Relaxed structures: AlAs0.1875Sb0.8125/Al0.125Ga0.875Sb on GaSb(001)

Each layer is strained to the substrate's lattice, and an alloy is one quasirandom cell.

A superlattice of the two layers (Al28As5Ga20Sb43), relaxed in r2SCAN:
96
Lattice="8.6394 0 0 0 8.6394 0 0 0 36.4648" pbc="T T T"
Al 8.634 4.319 0.723
Al 0.113 0 0.8
Al 4.2 0.027 0.847
Al 4.324 4.29 0.779
As 2.133 0.028 2.275
Sb 6.5 0.025 2.251
Sb 2.135 4.302 2.278
Sb 6.505 4.291 2.321
Al 2.148 6.589 3.666
Al 2.059 2.062 3.761
Al 6.486 6.513 3.788
Al 6.6 2.118 3.883
As 0.049 2.11 5.274
Sb 4.29 2.12 5.255
Sb 0.039 6.509 5.274
Sb 4.277 6.523 5.261
Al 0.027 4.206 6.661
Al 4.302 4.316 6.742
Al 0.102 0.092 6.772
Al 4.208 0.009 6.857
As 2.136 0.019 8.247
Sb 6.494 0.016 8.244
Sb 2.142 4.306 8.261
Sb 6.502 4.303 8.253
Al 2.157 2.05 9.696
Al 2.143 6.594 9.676
Al 6.479 2.137 9.817
Al 6.494 6.502 9.793
Sb 0.041 2.118 11.3
Sb 4.275 2.116 11.297
Sb 0.042 6.526 11.299
Sb 4.277 6.523 11.298
Al 0.037 4.322 12.775
Al 4.284 4.305 12.794
Al 0.104 0.002 12.91
Al 4.208 0.017 12.928
Sb 6.493 4.293 14.301
As 2.14 0.026 14.363
Sb 6.49 0.018 14.353
Sb 2.148 4.305 14.366
Al 2.064 2.062 15.847
Al 6.48 6.465 15.832
Al 2.154 6.591 15.756
Al 6.592 2.164 15.918
As 0.025 2.148 17.315
Sb 4.309 2.14 17.327
Sb 0.021 6.49 17.328
Sb 4.295 6.498 17.335
Al 0 0.113 18.771
Ga 0.034 4.226 18.758
Ga 4.288 4.314 18.834
Ga 4.322 0.005 18.88
Sb 6.497 4.303 20.302
Sb 2.141 0.022 20.364
Sb 6.501 0.013 20.359
Sb 2.143 4.294 20.367
Ga 2.162 2.156 21.921
Al 6.479 2.171 21.896
Ga 2.134 6.48 21.871
Ga 6.507 6.464 21.852
Sb 0.003 2.163 23.442
Sb 4.317 2.164 23.439
Sb 4.324 6.475 23.377
Sb 8.636 6.476 23.426
Ga 4.318 4.333 24.945
Ga 4.32 8.626 24.944
Ga 0.003 4.323 24.963
Ga 0 8.636 24.96
Sb 2.166 4.326 26.483
Sb 6.474 4.324 26.48
Sb 2.163 8.633 26.489
Sb 6.476 8.635 26.485
Ga 2.165 2.167 28.016
Ga 6.474 2.164 28.011
Ga 2.164 6.473 28.02
Ga 6.476 6.475 28.016
Sb 8.636 2.17 29.546
Sb 8.638 6.468 29.542
Sb 4.323 2.163 29.554
Sb 4.321 6.477 29.551
Ga 4.33 4.323 31.089
Ga 8.629 4.325 31.093
Al 0.002 8.633 31.081
Ga 4.316 8.637 31.077
Sb 2.165 4.323 32.607
Sb 2.172 8.633 32.62
Sb 6.467 8.629 32.61
Sb 6.474 4.332 32.654
Ga 2.165 2.166 34.132
Al 6.474 2.134 34.171
Ga 2.179 6.471 34.152
Ga 6.461 6.507 34.189
Sb 0.025 2.138 35.681
Sb 4.293 2.14 35.697
Sb 0.019 6.5 35.681
Sb 4.301 6.495 35.746
